Relaxed structures: I41/a SrWO4(001) on Pna21 ZnGeN2(010)

1 cell of SrWO4(001) on 1 of ZnGeN2(010), with [010] along [001]; the film is strained by +0.6% and −4.2% in the plane and +1.1% along its normal. The learned potential PET-MAD placed the film on the substrate, for up to three pairs of terminations. DFT then relaxed up to 6 Å on each side of the interface, with the rest of the substrate held and the rest of the film rigid, and the same atoms of each slab alone.

The interface (12 Ge, 24 N, 28 O, 7 Sr, 7 W and 12 Zn atoms), relaxed in r2SCAN+rVV10:
90
Lattice="5.1819 0 0 0 5.4392 0 0 0 53.76" pbc="T T F"
N 0.705 3.039 7.333
N 3.161 4.91 7.586
Ge 2.374 3.295 7.742
Zn 5.066 4.74 7.652
N 3.169 2.18 8.957
Zn 5.179 2.222 9.013
Ge 2.58 0.425 9.063
N 0.723 0.347 9.168
N 3.314 5.092 10.591
Zn 2.585 3.19 10.72
Ge 5.177 5.018 10.698
N 0.551 3.241 10.772
N 0.561 0.53 12.19
Zn 2.595 0.453 12.294
Ge 0 2.301 12.287
N 3.322 2.36 12.382
N 0.731 3.08 13.8
Ge 2.591 3.138 13.895
Zn 0.004 4.986 13.888
N 3.152 4.909 13.992
N 3.152 2.189 15.4
Ge 2.591 0.418 15.497
Zn 0.004 2.267 15.504
N 0.731 0.36 15.592
N 3.322 5.079 17.01
Zn 2.595 3.172 17.098
Ge 0 5.021 17.105
N 0.561 3.25 17.202
N 0.561 0.53 18.61
Zn 2.595 0.453 18.714
Ge 0 2.301 18.707
N 3.322 2.36 18.802
N 0.731 3.08 20.22
Ge 2.591 3.136 20.322
Zn 0 4.981 20.297
N 3.151 4.907 20.403
N 3.143 2.196 21.842
Ge 2.581 0.419 21.898
Zn 5.181 2.256 21.9
N 0.723 0.356 21.985
N 3.315 5.086 23.413
Ge 5.175 5.028 23.511
Zn 2.602 3.192 23.592
N 0.566 3.265 23.596
N 0.559 0.529 24.974
Zn 2.548 0.618 24.995
Ge 5.139 2.266 25.013
N 3.334 2.426 25.362
O 0.914 2.688 26.499
O 3.155 4.951 26.619
W 2.574 3.35 27.192
Sr 0.07 0.431 27.602
O 3.798 2.513 28.172
O 1.531 4.014 28.523
O 1.419 1.271 29.495
O 3.932 5.216 29.584
Sr 0.023 3.195 30.413
W 2.615 0.479 30.548
O 3.374 1.796 31.489
O 1.792 4.638 31.491
O 0.81 1.737 32.436
O 4.358 4.687 32.437
W 5.175 0.493 33.425
Sr 2.584 3.213 33.462
O 1.204 5.117 34.446
O 3.97 1.315 34.45
O 1.205 2.398 35.456
O 3.971 4.035 35.454
Sr 2.584 0.493 36.442
W 5.176 3.213 36.478
O 4.358 1.967 37.466
O 0.811 4.456 37.469
O 1.767 1.967 38.425
O 3.401 4.456 38.424
Sr 5.175 0.493 39.45
W 2.584 3.213 39.413
O 3.795 2.397 40.434
O 1.379 4.034 40.438
O 1.347 1.279 41.478
O 3.825 5.153 41.478
Sr 5.175 3.213 42.447
W 2.585 0.494 42.488
O 3.388 1.765 43.451
O 1.777 4.664 43.452
O 0.84 1.798 44.449
O 4.324 4.634 44.44
W 5.171 0.495 45.364
Sr 2.583 3.216 45.443
O 3.998 1.334 46.381
O 1.152 5.087 46.383

The strained slab of I41/a SrWO4(001) alone (28 O, 7 Sr and 7 W atoms), relaxed in r2SCAN+rVV10:
42
Lattice="5.1819 0 0 0 5.4392 0 0 0 33.6" pbc="T T F"
O 1.771 2.052 6.867
O 3.396 4.445 6.868
Sr 5.18 0.523 7.838
W 2.587 3.246 7.878
O 3.866 2.394 8.817
O 1.312 4.094 8.826
O 1.356 1.322 9.842
O 3.821 5.163 9.842
Sr 5.177 3.24 10.82
W 2.587 0.52 10.853
O 3.377 1.79 11.829
O 1.798 4.686 11.827
O 0.814 1.762 12.806
O 4.362 4.713 12.807
W 5.179 0.519 13.795
Sr 2.588 3.239 13.832
O 3.974 1.34 14.82
O 1.208 5.143 14.816
O 1.209 2.424 15.826
O 3.975 4.061 15.824
Sr 2.588 0.519 16.812
W 5.179 3.239 16.848
O 4.362 1.993 17.836
O 0.815 4.481 17.839
O 1.771 1.993 18.794
O 3.405 4.482 18.794
Sr 5.179 0.519 19.82
W 2.588 3.238 19.783
O 3.799 2.423 20.803
O 1.383 4.06 20.808
O 1.351 1.304 21.847
O 3.829 5.179 21.848
Sr 5.179 3.239 22.817
W 2.589 0.52 22.858
O 3.392 1.791 23.821
O 1.781 4.69 23.821
O 0.844 1.824 24.819
O 4.328 4.66 24.809
W 5.175 0.521 25.734
Sr 2.587 3.242 25.812
O 4.002 1.36 26.75
O 1.156 5.112 26.753

The interface (12 Ge, 24 N, 28 O, 7 Sr, 7 W and 12 Zn atoms), relaxed in r2SCAN+rVV10:
90
Lattice="5.1819 0 0 0 5.4392 0 0 0 53.76" pbc="T T F"
N 3.163 2.27 7.33
N 0.75 0.405 7.612
Zn 5.032 2.155 7.636
Ge 2.498 0.713 7.776
Zn 2.579 3.211 9.026
N 3.332 5.062 8.983
Ge 0.012 5.018 9.081
N 0.553 3.254 9.186
N 0.553 0.531 10.606
Zn 2.589 0.462 10.745
Ge 5.174 2.307 10.705
N 3.313 2.367 10.783
N 0.731 3.08 12.209
Ge 2.591 3.138 12.304
Zn 0.004 4.986 12.297
N 3.152 4.909 12.401
N 3.152 2.189 13.809
Ge 2.591 0.418 13.906
Zn 0.004 2.267 13.913
N 0.731 0.36 14.001
N 3.322 5.079 15.419
Zn 2.595 3.172 15.507
Ge 0 5.021 15.514
N 0.561 3.25 15.611
N 0.561 0.53 17.019
Zn 2.595 0.453 17.123
Ge 0 2.301 17.116
N 3.322 2.36 17.211
N 0.731 3.08 18.629
Ge 2.591 3.138 18.724
Zn 0.004 4.986 18.717
N 3.152 4.909 18.821
N 3.152 2.189 20.229
Ge 2.591 0.419 20.33
Zn 0.002 2.265 20.323
N 0.732 0.364 20.41
Zn 2.591 3.182 21.907
Ge 5.181 5.021 21.913
N 3.318 5.094 21.857
N 0.557 3.251 22.009
N 0.572 0.539 23.409
Ge 0.005 2.306 23.527
Zn 2.605 0.478 23.609
N 3.324 2.38 23.617
N 0.721 3.072 25.023
Ge 2.533 3.274 25.023
Zn 5.1 4.959 24.987
N 3.156 4.964 25.374
O 3.083 2.17 26.454
O 0.87 5.243 26.707
W 2.402 0.605 27.228
Sr 5.076 3.202 27.601
O 3.604 5.207 28.23
O 1.473 1.474 28.515
O 1.258 4.069 29.514
O 3.799 2.541 29.586
Sr 5.071 0.537 30.425
W 2.472 3.257 30.533
O 1.659 1.98 31.489
O 3.238 4.563 31.483
O 4.224 2.022 32.442
O 0.675 4.511 32.441
W 5.04 3.267 33.43
Sr 2.45 0.548 33.467
O 1.07 2.451 34.451
O 3.835 4.088 34.455
O 3.837 1.37 35.459
O 1.071 5.172 35.461
Sr 2.45 3.267 36.447
W 5.041 0.548 36.483
O 0.677 1.79 37.474
O 4.224 4.741 37.471
O 3.267 1.791 38.429
O 1.633 4.741 38.429
W 2.45 0.547 39.418
Sr 5.041 3.267 39.455
O 1.244 1.369 40.443
O 3.661 5.171 40.439
O 3.69 2.488 41.483
O 1.213 4.053 41.482
Sr 5.041 0.548 42.452
W 2.45 3.268 42.493
O 1.643 1.999 43.456
O 3.253 4.539 43.456
O 4.19 1.969 44.444
O 0.706 4.572 44.454
Sr 2.449 0.55 45.447
W 5.036 3.269 45.369
O 1.018 2.421 46.388
O 3.864 4.108 46.386
